Relaxed structures: C2/m Y2Si2O7(110) on F-43m AlSb(110)

4 cells of Y2Si2O7(110) on 4 of AlSb(110), with [1-1-2] along [1-1-2]; the film is strained by +4.9% and −3.2% in the plane and −0.1% along its normal. The learned potential PET-MAD placed the film on the substrate, for up to three pairs of terminations. DFT then relaxed up to 6 Å on each side of the interface, with the rest of the substrate held and the rest of the film rigid, and the same atoms of each slab alone.

The interface (44 Al, 112 O, 44 Sb, 32 Si and 32 Y atoms), relaxed in r2SCAN+rVV10:
264
Lattice="4.3594 6.1652 0 -13.0783 6.1652 0 0 0 57.6" pbc="T T F"
Sb -2.184 1.735 6.689
Sb -10.903 7.9 6.689
Sb -6.543 7.9 6.689
Sb -2.184 7.9 6.689
Al -0.007 0.486 7.499
Al -8.726 6.652 7.499
Al -4.366 6.652 7.499
Al -0.007 6.652 7.499
Al -2.177 3.056 9.016
Al -10.896 9.221 9.016
Al -6.537 9.221 9.016
Al -2.177 9.221 9.016
Sb -8.717 4.606 9.155
Sb -4.357 4.606 9.155
Sb 0.002 4.606 9.155
Sb -8.717 10.772 9.155
Al -0.001 0.02 11.315
Sb -2.178 1.571 11.269
Al -8.72 6.186 11.315
Al -4.36 6.186 11.315
Al -0.001 6.186 11.315
Sb -10.897 7.736 11.269
Sb -6.538 7.736 11.269
Sb -2.178 7.736 11.269
Al -6.539 3.083 13.472
Al -2.18 3.083 13.472
Al 2.18 3.083 13.472
Sb -8.719 4.624 13.472
Sb -4.359 4.624 13.472
Sb 0 4.624 13.472
Al -6.539 9.248 13.472
Sb -8.719 10.789 13.472
Al 0 0 15.651
Sb -2.18 1.541 15.651
Al -8.719 6.165 15.651
Al -4.359 6.165 15.651
Al 0 6.165 15.651
Sb -10.899 7.706 15.651
Sb -6.539 7.707 15.651
Sb -2.18 7.707 15.651
Al -6.539 3.083 17.831
Al -2.18 3.083 17.831
Al 2.18 3.083 17.831
Sb -8.719 4.624 17.831
Sb -4.359 4.624 17.831
Sb 0 4.624 17.831
Al -6.539 9.248 17.831
Sb -8.719 10.789 17.831
Al 0 0 20.011
Sb -2.18 1.541 20.011
Al -8.719 6.165 20.011
Al -4.359 6.165 20.011
Al 0 6.165 20.011
Sb -10.899 7.706 20.011
Sb -6.539 7.707 20.011
Sb -2.18 7.707 20.011
Al -6.539 3.083 22.191
Al -2.18 3.083 22.191
Al 2.18 3.083 22.191
Sb -8.719 4.624 22.191
Sb -4.359 4.624 22.191
Sb 0 4.624 22.191
Al -6.539 9.248 22.191
Sb -8.719 10.789 22.191
Sb -2.142 1.456 24.279
Al -0.011 6.178 24.326
Al -4.39 6.254 24.333
Sb -10.91 7.594 24.305
Sb -6.585 7.769 24.405
Sb -2.184 7.754 24.359
Al -8.708 6.107 24.451
Al -8.718 12.193 24.478
Al -2.249 3.119 26.299
Al -6.611 3.271 26.432
Sb 0.072 4.417 26.369
Sb -4.356 4.683 26.47
Al -10.856 8.997 26.527
Al -6.457 9.285 26.625
Sb -8.749 4.819 26.811
Sb -8.804 10.677 26.771
Al 0.044 6.515 27.863
Sb -2.072 7.82 28.479
Sb -2.406 1.947 28.622
Al -4.035 6.183 28.645
Al -0.419 0.214 28.748
Sb -11.169 7.608 28.766
Sb -6.295 7.699 28.777
Al -8.713 6.355 29.342
O -9.021 4.76 30.394
O -3.771 5.622 30.413
O 3.909 5.98 30.542
O -1.161 4.756 30.57
O -8.631 7.385 30.812
O -6.406 3.903 30.888
Y 0.62 3.571 31.041
Y -6.904 11.371 31.001
Y -0.418 8.219 31.063
Y -5.853 6.163 31.249
O 1.38 6.932 31.328
O -10.359 9.428 31.326
Si -2.386 5.405 31.353
Si -7.919 4.119 31.478
Si 2.95 6.796 31.646
Si -9.042 8.642 31.719
O -0.586 2.002 32.047
O -7.817 9.721 32.004
O -1.854 6.791 32.058
O -4.168 9.067 32.377
O -7.587 5.373 32.456
O -2.973 4.48 32.592
O -10.947 5.905 32.983
O 3.007 5.942 33.046
O -4.726 2.629 33.194
O 0.782 4.196 33.189
O -5.694 7.126 33.164
O -9.162 8.055 33.274
Si -4.782 8.346 33.751
Si -3.71 3.721 33.862
Si 1.811 5.219 33.954
Si -10.15 6.93 33.987
Y -0.309 2.459 34.302
Y -1.391 7.098 34.288
Y -7.968 10.157 34.29
Y -6.896 5.603 34.448
O -5.725 9.413 34.566
O -2.534 2.985 34.731
O -4.637 4.797 34.669
O 0.841 6.332 34.662
O -3.59 7.667 34.665
O -11.29 7.82 34.736
O 2.899 4.438 34.899
O -9.107 6.099 34.933
O -0.772 0.954 35.99
O 0.291 3.819 36.027
O -7.311 4.036 35.99
O -1.861 5.578 35.99
O -6.248 6.902 36.027
O -0.799 8.443 36.027
O -8.401 8.66 35.99
O -7.338 11.526 36.027
Y -2.998 1.461 36.421
Y -9.537 4.544 36.421
Y -4.088 6.085 36.421
Y -10.627 9.168 36.421
Si -6.096 3.331 36.848
Si -0.647 4.872 36.848
Si -12.635 6.414 36.848
Si -7.186 7.955 36.848
O -5.171 4.463 37.569
O 0.278 6.004 37.569
O -11.71 7.545 37.569
O -6.261 9.087 37.569
O -1.345 4.057 38.069
O -7.884 7.139 38.069
O -2.435 8.68 38.069
O -8.974 11.763 38.069
O -2.965 2.1 38.561
O 2.484 3.641 38.561
O -9.505 5.183 38.561
O -4.055 6.724 38.561
Si -2.042 3.231 39.285
Si -8.581 6.314 39.285
Si -3.132 7.855 39.285
Si -9.671 10.938 39.285
Y 1.402 2.017 39.71
Y -5.137 5.099 39.71
Y 0.312 6.641 39.71
Y -6.227 9.723 39.71
O -0.826 2.521 40.139
O -2.982 4.28 40.109
O -7.365 5.604 40.139
O 2.468 5.821 40.109
O -1.916 7.145 40.139
O -9.521 7.363 40.109
O -4.072 8.904 40.109
O -8.455 10.228 40.139
O -3.433 1.831 41.407
O 2.017 3.373 41.407
O -5.585 3.59 41.369
O -9.972 4.914 41.407
O -0.136 5.131 41.369
O -4.523 6.455 41.407
O -12.124 6.672 41.369
O -6.675 8.214 41.369
Y -1.272 1.015 41.8
Y -7.812 4.097 41.8
Y -2.362 5.639 41.8
Y -8.901 8.721 41.8
Si -4.37 2.884 42.228
Si 1.079 4.426 42.228
Si -10.91 5.967 42.228
Si -5.46 7.508 42.228
O -3.445 4.016 42.949
O 2.004 5.558 42.949
O -9.985 7.099 42.949
O -4.535 8.64 42.949
O 0.381 3.61 43.449
O -6.159 6.692 43.449
O -0.709 8.234 43.449
O -7.248 11.316 43.449
O -1.24 1.653 43.94
O -7.779 4.736 43.94
O -2.33 6.277 43.94
O -8.869 9.36 43.94
Si -0.316 2.784 44.664
Si -6.855 5.867 44.664
Si -1.406 7.408 44.664
Si -7.945 10.491 44.664
Y -3.411 4.652 45.09
Y 2.038 6.194 45.09
Y -9.95 7.735 45.09
Y -4.501 9.276 45.09
O 0.9 2.075 45.519
O -1.256 3.833 45.489
O -5.64 5.157 45.519
O -0.19 6.699 45.519
O -7.795 6.916 45.489
O -2.346 8.457 45.489
O -6.729 9.781 45.519
O -8.885 11.54 45.489
O -3.879 3.143 46.669
O 1.57 4.684 46.669
O -10.418 6.226 46.669
O -4.969 7.767 46.669
O -1.751 1.33 46.835
O -8.29 4.412 46.835
O -2.84 5.954 46.835
O -9.38 9.036 46.835
Y -6.091 3.626 47.187
Y -0.642 5.167 47.187
Y -12.63 6.708 47.187
Y -7.181 8.25 47.187
Si -2.764 2.367 47.589
Si 2.685 3.908 47.589
Si -9.303 5.449 47.589
Si -3.854 6.991 47.589
O -1.795 3.453 48.346
O -8.335 6.536 48.346
O -2.885 8.077 48.346
O -9.425 11.16 48.346
O 1.749 3.111 48.66
O -4.79 6.193 48.66
O 0.659 7.735 48.66
O -5.88 10.817 48.66
O -5.767 3.944 49.393
O -0.318 5.485 49.393
O -12.307 7.027 49.393
O -6.857 8.568 49.393
Si 1.504 2.213 50.037
Si -5.036 5.295 50.037
Si 0.414 6.837 50.037
Si -6.125 9.919 50.037
Y -1.528 4.028 50.381
Y 3.922 5.569 50.381
Y -8.067 7.11 50.381
Y -2.617 8.651 50.381
O -3.569 4.965 50.663
O 1.881 6.506 50.663
O -10.108 8.048 50.663
O -4.659 9.589 50.663
O 0.318 2.905 50.911
O -6.221 5.987 50.911
O -0.772 7.529 50.911
O -7.311 10.611 50.911

The strained slab of C2/m Y2Si2O7(110) alone (112 O, 32 Si and 32 Y atoms), relaxed in r2SCAN+rVV10:
176
Lattice="4.3594 6.1652 0 -13.0783 6.1652 0 0 0 33.6" pbc="T T F"
O -0.192 0.727 6.653
O -6.732 3.81 6.653
O -1.257 4.512 6.809
O 1.384 7.547 6.773
O -7.796 7.594 6.808
O -5.155 10.629 6.773
O -3.932 5.346 7.009
O -10.471 8.43 7.009
Y -4.896 2.378 7.128
Y -11.435 5.46 7.128
Y 0.422 3.144 7.2
Y -6.117 6.226 7.199
Si -1.605 0.933 7.506
Si -8.144 4.016 7.506
Si -2.395 5.363 7.585
Si -8.934 8.446 7.585
O -1.729 6.87 7.933
O -8.269 9.952 7.934
O -1.063 2.153 8.465
O -7.603 5.236 8.465
O 2.501 5.814 8.491
O -4.037 8.897 8.492
O -4.529 2.767 9.166
O 0.787 3.99 9.174
O -2.569 4.811 9.175
O -11.068 5.85 9.166
O -5.752 7.073 9.174
O -9.108 7.894 9.174
Si 1.742 5.166 9.798
Si -4.797 8.249 9.798
Si -3.606 3.828 10.028
Si -10.146 6.911 10.028
Y -1.416 7.035 10.269
Y -7.955 10.117 10.269
Y -0.367 2.49 10.464
Y -6.906 5.573 10.464
O 0.807 6.279 10.573
O -5.733 9.361 10.573
O 2.921 4.495 10.733
O -3.618 7.578 10.733
O -4.697 4.779 10.772
O -11.236 7.862 10.772
O -2.567 3.002 10.978
O -9.107 6.085 10.978
O -0.787 0.944 12.022
O -7.327 4.027 12.022
O -1.877 5.568 12.022
O -8.416 8.651 12.022
O 0.275 3.809 12.06
O -6.264 6.892 12.06
O -0.815 8.433 12.06
O -7.354 11.516 12.06
Y -3.014 1.452 12.453
Y -9.553 4.534 12.453
Y -4.104 6.076 12.453
Y -10.643 9.158 12.453
Si -6.112 3.321 12.881
Si -0.662 4.863 12.881
Si -12.651 6.404 12.881
Si -7.202 7.945 12.881
O -5.187 4.453 13.602
O 0.263 5.995 13.602
O -11.726 7.536 13.602
O -6.277 9.077 13.602
O -1.361 4.047 14.102
O -7.9 7.129 14.102
O -2.451 8.671 14.102
O -8.99 11.753 14.102
O -2.981 2.09 14.593
O 2.468 3.632 14.593
O -9.52 5.173 14.593
O -4.071 6.714 14.593
Si -2.058 3.221 15.317
Si -8.597 6.304 15.317
Si -3.148 7.845 15.317
Si -9.687 10.928 15.317
Y 1.386 2.007 15.743
Y -5.153 5.09 15.743
Y 0.297 6.631 15.743
Y -6.243 9.713 15.743
O -2.998 4.27 16.142
O 2.452 5.812 16.142
O -9.537 7.353 16.142
O -4.087 8.894 16.142
O -0.842 2.512 16.172
O -7.381 5.594 16.172
O -1.932 7.136 16.172
O -8.471 10.218 16.172
O -3.448 1.821 17.439
O 2.001 3.363 17.439
O -5.601 3.58 17.402
O -9.988 4.904 17.439
O -0.152 5.121 17.402
O -4.538 6.445 17.439
O -12.14 6.663 17.402
O -6.691 8.204 17.402
Y -1.288 1.005 17.833
Y -7.827 4.088 17.833
Y -2.378 5.629 17.833
Y -8.917 8.711 17.833
Si -4.386 2.875 18.261
Si 1.063 4.416 18.261
Si -10.925 5.957 18.261
Si -5.476 7.498 18.261
O -3.461 4.006 18.982
O 1.988 5.548 18.982
O -10 7.089 18.982
O -4.551 8.63 18.982
O 0.365 3.6 19.481
O -6.174 6.683 19.481
O -0.725 8.224 19.481
O -7.264 11.307 19.481
O -1.256 1.644 19.973
O -7.795 4.726 19.973
O -2.346 6.268 19.973
O -8.885 9.35 19.973
Si -0.332 2.775 20.697
Si -6.871 5.857 20.697
Si -1.422 7.399 20.697
Si -7.961 10.481 20.697
Y -3.427 4.643 21.122
Y 2.022 6.184 21.122
Y -9.966 7.725 21.122
Y -4.517 9.267 21.122
O -1.272 3.824 21.521
O -7.811 6.906 21.521
O -2.362 8.448 21.521
O -8.901 11.53 21.521
O 0.884 2.065 21.552
O -5.655 5.148 21.552
O -0.206 6.689 21.552
O -6.745 9.771 21.552
O -3.895 3.133 22.702
O 1.554 4.675 22.702
O -10.434 6.216 22.702
O -4.985 7.757 22.702
O -1.766 1.32 22.867
O -8.306 4.403 22.867
O -2.856 5.944 22.867
O -9.396 9.027 22.867
Y -6.107 3.616 23.219
Y -0.658 5.157 23.219
Y -12.646 6.699 23.219
Y -7.197 8.24 23.219
Si -2.78 2.357 23.621
Si 2.67 3.898 23.621
Si -9.319 5.44 23.621
Si -3.87 6.981 23.621
O -1.811 3.444 24.379
O -8.35 6.526 24.379
O -2.901 8.068 24.379
O -9.44 11.15 24.379
O 1.733 3.101 24.693
O -4.806 6.184 24.693
O 0.643 7.725 24.693
O -5.896 10.807 24.693
O -5.783 3.934 25.426
O -0.334 5.476 25.426
O -12.322 7.017 25.426
O -6.873 8.558 25.426
Si 1.488 2.203 26.07
Si -5.051 5.285 26.07
Si 0.398 6.827 26.07
Si -6.141 9.909 26.07
Y -1.543 4.018 26.414
Y 3.906 5.559 26.414
Y -8.082 7.1 26.414
Y -2.633 8.642 26.414
O -3.584 4.955 26.695
O 1.865 6.497 26.695
O -10.124 8.038 26.695
O -4.674 9.579 26.695
O 0.302 2.895 26.943
O -6.237 5.978 26.943
O -0.787 7.519 26.943
O -7.327 10.602 26.943
